Relaxed structures from a DFT study of the gas-phase ligand exchange AlF3 + AlH(CH3)2 → AlHF2 + Al(CH3)2F

They can include metastable forms and fragments. Learned potentials proposed many of the starting structures.

A free molecule (1 Al, 2 C, 1 F and 6 H atoms, singlet), relaxed in ωB97X-D3(BJ):
10
pbc="F F F"
Al 0.006 -0.008 -0.623
C 0.723 1.583 0.226
H 0.275 2.497 -0.2
H 1.81 1.66 0.053
H 0.557 1.596 1.315
C -0.723 -1.58 0.252
H -0.319 -2.508 -0.186
H -0.524 -1.593 1.335
H -1.819 -1.622 0.116
F 0.013 -0.025 -2.289

The products' complex (2 Al, 2 C, 3 F and 7 H atoms, singlet), relaxed in ωB97X-D3(BJ):
14
pbc="F F F"
Al 0.2 -0.998 -2.187
F -0.947 0.05 -1.28
F 1.074 -1.01 -0.612
F 1.05 -0.056 -3.245
Al -0.042 0.128 0.347
C -1.02 -0.904 1.66
H -0.4 -1.121 2.547
H -1.909 -0.358 2.017
H -1.366 -1.87 1.255
C 0.807 1.859 0.496
H 1.292 2.15 -0.45
H 0.078 2.646 0.751
H 1.581 1.87 1.282
H -0.396 -2.385 -2.58

An intermediate (2 Al, 2 C, 3 F and 7 H atoms, singlet), relaxed in ωB97X-D3(BJ):
14
pbc="F F F"
Al -0.069 0.249 -2.293
F 1.227 0.219 -1.065
F 0.01 -1.09 -3.248
F -0.22 1.752 -2.946
Al 0.054 -0.032 0.357
C 0.151 -1.872 0.947
H -0.748 -2.157 1.522
H 1.02 -2.038 1.606
H 0.238 -2.57 0.099
C -0.109 1.62 1.349
H -1.026 1.634 1.963
H 0.741 1.76 2.038
H -0.143 2.496 0.681
H -1.126 0.031 -1.009

The reactants' complex (2 Al, 2 C, 3 F and 7 H atoms, singlet), relaxed in ωB97X-D3(BJ):
14
pbc="F F F"
Al 0.344 0.555 -1.758
F 1.985 0.738 -1.691
F -0.045 -1.151 -1.408
F -0.484 1.091 -3.08
Al -0.669 -0.811 0.289
C -0.566 1.325 -0.096
H -1.568 1.675 -0.382
H 0.13 2.179 -0.227
H -0.547 1.241 1.008
C 0.695 -1.349 1.553
H 1.685 -0.949 1.274
H 0.471 -1.001 2.575
H 0.787 -2.448 1.601
H -2.217 -1.095 0.344
